Relaxed structures from a DFT study of a Si vacancy near the interface of SiO2 on the polar faces of 4H-SiC

They can include metastable forms and reference structures, such as a clean host or a free molecule. Learned potentials proposed many of the starting structures, and made any amorphous part.

A periodic cell (C182H16O126Si239, net moment 2 μB), relaxed in HSE06:
563
Lattice="10.6704 11.089 0 -11.524 11.089 0 -0.8096 0.6209 25.9901" pbc="T T T"
C 4.05 4.626 0.521
C 3.614 15.717 0.525
C 3.159 7.62 0.646
C 2.724 18.703 0.65
C 0.96 5.293 0.734
C -4.956 6.855 0.72
C 6.144 6.855 0.726
C -2.835 9.023 0.714
C 8.259 9.022 0.725
C -6.599 12.711 0.665
C 4.493 12.718 0.667
C 1.876 2.371 0.775
C -1.094 3.044 0.805
C -1.923 6.06 0.815
C 0.173 8.283 0.818
C -5.805 9.806 0.795
C 5.294 9.812 0.801
C -8.795 10.546 0.781
C 2.305 10.557 0.78
C -0.686 11.197 0.789
C 10.411 11.192 0.786
C -3.572 12.127 0.753
C 7.524 12.129 0.752
C 1.439 13.47 0.799
C -1.525 14.135 0.825
C -4.503 14.97 0.807
C 6.591 14.973 0.796
C 0.525 16.381 0.762
C -2.355 17.147 0.841
C -0.262 19.359 0.844
Si 2.741 5.845 1.184
Si -7.907 13.977 1.246
Si 2.306 16.934 1.201
Si -6.237 8.076 1.349
Si -4.076 10.316 1.284
Si 7.022 10.318 1.296
Si 3.184 13.982 1.256
Si -5.798 16.211 1.317
Si 5.293 16.211 1.311
Si 0.597 3.572 1.398
Si -2.372 4.313 1.402
Si -0.237 6.577 1.446
Si -3.256 7.313 1.359
Si 4.868 8.082 1.353
Si 1.885 8.814 1.36
Si -1.127 9.492 1.39
Si -7.077 11.031 1.375
Si 4.022 11.038 1.38
Si -10.078 11.741 1.397
Si 1.018 11.745 1.404
Si -4.938 13.255 1.374
Si 6.156 13.258 1.369
Si 0.157 14.666 1.435
Si -2.802 15.4 1.428
Si -3.684 18.402 1.377
Si 1.451 19.893 1.37
Si -1.557 20.579 1.4
Si -1.906 12.446 1.525
Si 9.194 12.447 1.515
Si -0.672 17.656 1.486
C 2.74 5.837 3.131
C -3.234 7.31 3.24
C -6.237 8.061 3.23
C 4.874 8.069 3.237
C 1.898 8.799 3.245
C -4.076 10.299 3.198
C 7.023 10.302 3.215
C -7.08 11.021 3.249
C -7.915 13.979 3.17
C 3.176 13.983 3.181
C -5.806 16.195 3.218
C 5.283 16.194 3.209
C 2.299 16.925 3.155
C 0.609 3.602 3.273
C -2.374 4.351 3.272
C -0.232 6.564 3.297
C -1.108 9.511 3.269
C 4.024 11.031 3.257
C -10.068 11.749 3.273
C 1.028 11.75 3.281
C 9.164 12.472 3.346
C -4.943 13.227 3.257
C 6.154 13.234 3.252
C 0.161 14.698 3.317
C -2.812 15.433 3.3
C -0.677 17.636 3.342
C -3.659 18.397 3.26
C 1.457 19.876 3.259
C -1.539 20.603 3.278
C -1.937 12.467 3.358
Si 2.331 4.12 3.825
Si 4.435 6.338 3.83
Si -4.521 8.559 3.84
Si 1.893 15.208 3.847
Si 4 17.421 3.839
Si 0.2 1.89 3.929
Si -0.664 4.837 3.897
Si -3.675 5.587 3.861
Si 1.487 7.066 3.856
Si -1.528 7.794 3.893
Si 6.591 8.558 3.867
Si -7.51 9.293 3.877
Si 3.6 9.301 3.878
Si 0.608 10.017 3.891
Si -2.385 10.736 3.907
Si 8.715 10.747 3.913
Si -5.37 11.5 3.863
Si 5.734 11.511 3.875
Si -8.351 12.259 3.862
Si 2.746 12.262 3.87
Si -0.232 12.974 3.946
Si -3.241 13.713 3.923
Si 7.859 13.717 3.899
Si -6.227 14.468 3.852
Si 4.867 14.47 3.855
Si -4.096 16.674 3.893
Si 1.037 18.145 3.894
Si -1.959 18.888 3.914
Si 0.178 21.108 3.894
Si -1.131 15.916 3.976
C 2.335 4.123 5.733
C 4.435 6.348 5.724
C 1.483 7.069 5.749
C -4.524 8.549 5.737
C -5.376 11.474 5.746
C -6.22 14.464 5.747
C 3.998 17.423 5.741
C 0.193 1.896 5.8
C -0.665 4.844 5.773
C -3.673 5.588 5.751
C -1.524 7.794 5.772
C 6.605 8.547 5.779
C -7.513 9.286 5.767
C 3.609 9.299 5.77
C 0.616 10.02 5.782
C -2.384 10.73 5.781
C 8.717 10.757 5.789
C 5.738 11.5 5.764
C -8.349 12.256 5.76
C 2.749 12.256 5.769
C -0.24 12.975 5.814
C -3.251 13.683 5.802
C 7.859 13.719 5.776
C 4.871 14.464 5.752
C 1.891 15.209 5.752
C -4.096 16.68 5.786
C 1.012 18.143 5.801
C -1.95 18.903 5.786
C 0.185 21.118 5.783
C -1.171 15.912 5.892
Si 0.633 3.627 6.381
Si -2.381 4.359 6.375
Si 2.752 5.843 6.38
Si -0.224 6.572 6.37
Si -3.245 7.318 6.362
Si -6.231 8.056 6.375
Si 4.891 8.061 6.379
Si 1.908 8.791 6.392
Si -1.092 9.514 6.399
Si -4.095 10.258 6.391
Si 7.014 10.275 6.408
Si -7.078 11.009 6.388
Si 4.033 11.022 6.397
Si 1.049 11.748 6.41
Si -10.049 11.757 6.406
Si -1.956 12.455 6.387
Si 9.145 12.487 6.39
Si -4.964 13.188 6.362
Si 6.15 13.223 6.382
Si -7.919 13.978 6.382
Si 3.171 13.977 6.395
Si 0.187 14.71 6.405
Si -5.819 16.21 6.351
Si 5.283 16.196 6.366
Si 2.303 16.926 6.403
Si -0.719 17.657 6.445
Si -3.628 18.392 6.418
Si 1.457 19.877 6.403
Si -1.52 20.628 6.407
Si -2.928 15.381 6.564
C -0.213 6.576 8.244
C -3.243 7.327 8.236
C -1.941 12.419 8.248
C -4.954 13.176 8.23
C -5.821 16.223 8.22
C 5.276 16.204 8.247
C 0.644 3.632 8.256
C -2.375 4.362 8.251
C 2.757 5.845 8.274
C -6.225 8.059 8.267
C 4.937 8.056 8.268
C 1.926 8.79 8.28
C -1.077 9.511 8.28
C -4.088 10.262 8.279
C 7.022 10.287 8.292
C -7.071 11.015 8.281
C 4.042 11.019 8.29
C -10.042 11.77 8.292
C 1.059 11.751 8.295
C 9.15 12.493 8.259
C 6.154 13.218 8.262
C -7.91 13.978 8.275
C 3.191 13.972 8.29
C 0.245 14.71 8.268
C 2.275 16.939 8.294
C -0.825 17.704 8.343
C -3.486 18.366 8.324
C 1.469 19.89 8.286
C -1.506 20.659 8.284
Si -4.536 14.942 8.656
Si -1.059 3.116 8.848
Si -1.937 6.116 8.822
Si -1.418 14.107 8.829
Si 6.554 14.952 8.836
Si 1.054 5.348 8.907
Si -4.943 6.831 8.888
Si 3.218 7.56 8.912
Si 0.211 8.288 8.898
Si -2.799 9.036 8.897
Si -5.795 9.779 8.916
Si 5.323 9.786 8.922
Si -8.77 10.528 8.915
Si 2.342 10.518 8.916
Si -0.65 11.235 8.905
Si -11.757 11.29 8.909
Si -3.65 11.986 8.896
Si 7.452 12.017 8.919
Si -6.648 12.736 8.924
Si 4.461 12.741 8.943
Si -9.611 13.498 8.919
Si 1.498 13.482 8.932
Si -7.492 15.702 8.904
Si 3.578 15.702 8.922
Si 0.548 16.448 8.933
Si -5.286 17.907 8.89
Si 2.745 18.657 8.92
Si -0.244 19.423 8.915
Si -3.201 20.16 8.913
C -2.247 17.67 8.968
C -2.333 17.287 10.439
C -4.487 14.958 10.54
C -1.04 3.105 10.707
C -1.93 6.127 10.669
C -1.447 14.173 10.676
C 6.557 14.946 10.684
C 1.062 5.348 10.813
C -4.931 6.836 10.782
C -7.904 7.576 10.822
C 3.207 7.571 10.812
C 0.204 8.295 10.786
C -2.796 9.047 10.789
C -5.785 9.789 10.817
C 5.319 9.792 10.822
C -8.76 10.54 10.8
C 2.337 10.525 10.801
C -11.757 11.295 10.798
C -0.657 11.269 10.788
C -3.634 12.009 10.795
C 7.457 12.027 10.826
C -6.632 12.752 10.842
C -9.607 13.51 10.822
C 1.493 13.498 10.829
C -7.469 15.703 10.801
C 3.609 15.704 10.825
C 0.623 16.436 10.824
C -5.342 17.932 10.769
C -0.222 19.416 10.791
C -3.216 20.165 10.794
C 4.459 12.745 10.869
Si -2.75 15.491 10.939
Si -2.363 4.363 11.088
Si -5.72 16.184 11.319
Si -3.623 18.411 11.338
Si -5.326 5.1 11.386
Si 2.779 5.847 11.439
Si -0.25 6.564 11.392
Si -3.212 7.304 11.382
Si 4.913 8.066 11.449
Si -9.191 8.818 11.417
Si 1.907 8.8 11.411
Si -1.077 9.542 11.386
Si -4.071 10.284 11.423
Si 7.026 10.297 11.437
Si -10.043 11.78 11.405
Si 1.053 11.765 11.402
Si -1.926 12.513 11.424
Si -4.892 13.276 11.372
Si 0.188 14.71 11.444
Si -0.679 17.678 11.352
Si -1.501 20.655 11.396
Si -1.505 1.44 11.454
Si 0.611 3.63 11.451
Si -6.194 8.068 11.459
Si -7.064 11.013 11.469
Si 4.029 11.003 11.478
Si 6.183 13.264 11.451
Si -7.91 14 11.483
Si 3.18 13.995 11.502
Si 2.337 16.94 11.451
C -2.758 15.5 12.684
C -2.354 4.347 12.811
C -5.685 16.174 13.203
C -3.605 18.376 13.233
C -5.277 5.091 13.264
C 2.798 5.864 13.34
C -0.278 6.539 13.29
C -3.191 7.278 13.275
C -9.21 8.813 13.289
C 1.887 8.8 13.284
C -1.074 9.566 13.252
C -4.069 10.293 13.309
C 7.026 10.294 13.322
C -10.038 11.782 13.26
C 1.055 11.772 13.257
C -4.882 13.295 13.304
C -0.711 17.642 13.25
C -1.499 20.666 13.26
C -1.508 1.465 13.429
C 0.572 3.636 13.401
C -6.172 8.067 13.399
C 4.931 8.061 13.385
C -7.064 10.998 13.39
C 4.026 10.987 13.4
C -1.934 12.558 13.39
C 6.198 13.278 13.381
C -7.926 14.022 13.443
C 0.142 14.725 13.39
C 2.36 16.959 13.353
C 3.158 14.019 13.46
Si -3.871 16.546 13.708
Si -0.898 4.801 13.837
Si -3.455 5.446 13.786
Si -1.495 7.823 13.835
Si -3.151 14.012 13.756
Si -1.324 15.905 13.77
Si -1.92 18.919 13.817
Si -2.737 2.892 13.871
Si -6.538 6.31 13.915
Si 4.575 6.299 13.881
Si 1.433 7.075 13.883
Si -4.426 8.54 13.948
Si 6.676 8.535 13.931
Si -10.47 10.062 13.878
Si 0.625 10.051 13.873
Si -2.362 10.791 13.907
Si 8.735 10.788 13.925
Si -5.336 11.548 13.927
Si -6.152 14.517 13.912
Si 0.994 18.174 13.871
Si 0.232 1.886 13.988
Si 2.258 4.205 14.026
Si -7.532 9.231 14.027
Si 3.566 9.219 14.023
Si 5.747 11.529 13.963
Si 2.738 12.243 13.957
Si -8.351 12.251 13.952
Si -0.2 12.972 13.974
Si 4.924 14.514 13.958
Si 1.821 15.296 14.034
C -2.803 15.506 15.021
C -2.372 4.418 15.127
H 1.278 7.141 15.331
H 0.803 18.232 15.316
O -1.977 19.03 15.448
O -6.301 6.175 15.543
O 4.827 6.154 15.505
O -1.551 7.958 15.464
O -10.42 10.228 15.522
O 0.674 10.216 15.517
O -2.353 10.531 15.538
O -5.435 11.597 15.544
O -5.971 14.723 15.542
O 0.434 1.67 15.649
O 1.998 4.493 15.64
O -4.096 8.582 15.577
O 7.006 8.55 15.56
O 3.339 8.944 15.639
O -7.768 8.956 15.644
O 8.739 10.513 15.553
O 5.639 11.546 15.579
O -8.564 12.131 15.581
O 2.522 12.124 15.586
O -0.006 12.747 15.635
O 5.085 14.731 15.587
O 1.56 15.579 15.649
Si -2.6 9.022 16.109
H -2.831 15.517 16.107
Si -3.027 20.086 16.104
H -2.388 4.459 16.212
Si -9.987 11.646 16.211
Si 1.097 11.636 16.206
Si -6.313 15.998 16.477
Si 4.755 16.017 16.512
H -0.701 1.773 17.091
Si 2.422 5.138 17.073
O 2.471 6.752 17.07
Si -8.03 8.257 17.1
Si 3.085 8.254 17.1
Si -5.303 11.862 17.118
Si 5.793 11.851 17.143
H -1.134 12.853 17.078
Si 1.966 16.237 17.082
O 2.006 17.852 17.063
O -4.073 12.879 17.329
O 7.021 12.877 17.325
O -7.623 15.65 17.357
O 3.447 15.677 17.394
O -4.832 5.289 17.647
O -5.238 16.365 17.619
O -2.334 8.962 17.676
O -6.639 12.566 17.721
O 4.458 12.56 17.743
O -2.765 20.026 17.67
O -6.579 8.197 17.792
O 4.538 8.206 17.79
O -5.047 10.415 17.813
O -9.87 11.503 17.811
O 1.216 11.492 17.807
O -1.084 1.554 17.95
O 6.073 10.418 17.856
O -1.507 12.637 17.941
O 2.078 9.097 18.047
O -9.031 9.103 18.051
O 1.534 4.605 18.314
O 1.078 15.696 18.321
Si -2.913 13.254 18.385
Si 8.177 13.255 18.387
O -2.385 3.788 18.509
O -2.799 14.876 18.501
Si -5.522 9.086 18.612
Si 5.583 9.084 18.635
O -2.152 6.49 18.697
O -2.567 17.574 18.705
Si -2.706 8 18.915
Si -9.619 10.329 18.93
Si 1.479 10.32 18.925
Si -3.129 19.08 18.922
O -4.317 8.089 19.008
O -4.739 19.17 19.03
Si -6.97 13.318 19.121
Si 4.119 13.32 19.137
Si -5.225 5.051 19.241
Si -5.644 16.136 19.212
O -8.529 13.707 19.267
O 2.559 13.712 19.268
O -6.041 14.586 19.389
O 5.049 14.588 19.407
Si -2.406 5.086 19.479
Si -2.829 16.168 19.478
Si 1.893 3.726 19.641
Si 1.454 14.817 19.644
H -6.273 5.949 19.715
O 0.076 10.018 19.657
H -6.697 17.038 19.67
O -0.35 21.125 19.667
O -3.343 12.56 19.782
O 7.743 12.558 19.782
O -6.212 9.582 19.971
O 4.876 9.574 19.987
O -3.881 5.244 20.123
O -8.573 10.666 20.14
O 2.518 10.661 20.14
O -4.31 16.329 20.107
O 0.531 3.03 20.17
O -2.053 8.602 20.247
O 0.098 14.112 20.179
O -2.471 19.695 20.246
O -6.557 12.267 20.265
O 4.525 12.269 20.284
O -1.316 4.862 20.642
Si -7.027 10.781 20.652
Si 4.062 10.778 20.663
O -1.752 15.941 20.652
Si -1.006 9.688 20.811
Si -1.433 20.785 20.816
O 2.441 4.666 20.872
O 2.002 15.76 20.873
Si -0.511 3.607 21.28
O -1.849 10.976 21.307
O 9.242 10.98 21.312
Si -2.846 12.255 21.281
Si 8.246 12.261 21.282
Si -0.943 14.69 21.291
O -1.546 2.465 21.727
O -1.973 13.546 21.741
O 1.058 6.698 21.768
O 0.613 17.787 21.774
O -0.248 9.005 22.07
O -0.682 20.097 22.077
Si 1.66 5.247 22.175
O -6.576 10.695 22.206
O 4.519 10.693 22.216
O -4.171 12.03 22.208
O 6.923 12.038 22.213
Si 1.223 16.338 22.179
O 0.418 4.217 22.478
O -0.014 15.304 22.487
Si 0.192 7.63 22.768
Si -0.246 18.721 22.777
Si -5.473 11.533 23.063
Si 5.623 11.534 23.07
O -1.125 6.781 23.225
O -1.561 17.876 23.246
O 2.535 5.493 23.514
O 2.1 16.585 23.516
O -6.303 12.657 23.845
O 4.79 12.656 23.853
O -2.271 4.452 24.131
O 1.14 7.918 24.055
O -2.7 15.549 24.148
O 0.704 19.005 24.061
O -1.355 2.02 24.341
O -6.035 5.988 24.336
O -7.179 8.176 24.297
O -4.437 8.243 24.311
O 3.926 8.18 24.297
O -4.939 10.648 24.292
O 6.162 10.649 24.297
O -7.417 14.781 24.25
O 3.675 14.785 24.252
O -6.455 17.077 24.338
O -4.86 19.331 24.315
O -8.728 10.107 24.361
O 2.37 10.114 24.361
O -2.397 10.378 24.365
O -11.108 11.245 24.36
O -0.012 11.248 24.363
O -8.901 12.658 24.393
O 2.19 12.667 24.392
O -1.775 13.123 24.353
O -2.82 21.454 24.371
Si -1.511 5.868 24.493
Si -1.943 16.965 24.517
Si -7.851 16.257 24.625
Si 3.237 16.259 24.627
Si -5.795 7.509 24.845
Si 5.307 7.509 24.85
Si -8.674 8.554 24.791
Si 2.431 8.56 24.787
Si -7.448 13.283 24.77
Si 3.643 13.288 24.772
Si -3.795 9.672 24.851
Si 7.302 9.669 24.859
Si -9.609 11.313 24.93
Si 1.488 11.32 24.93
Si -1.476 11.629 24.917
Si 9.621 11.62 24.915
Si -2.31 3.113 25.074
Si -2.735 14.209 25.089
O -0.105 5.657 25.314
O -0.54 16.753 25.341
O -2.548 6.757 25.373
O -4.084 13.229 25.371
O 7.01 13.224 25.367
O -2.982 17.846 25.4
H 0.984 2.999 25.671
H -0.653 8.861 25.714
H -6.645 10.435 25.692
H 4.458 10.445 25.699
H 0.534 14.112 25.696
H -5.276 15.582 25.703
H 5.809 15.581 25.692
H -1.094 19.917 25.74
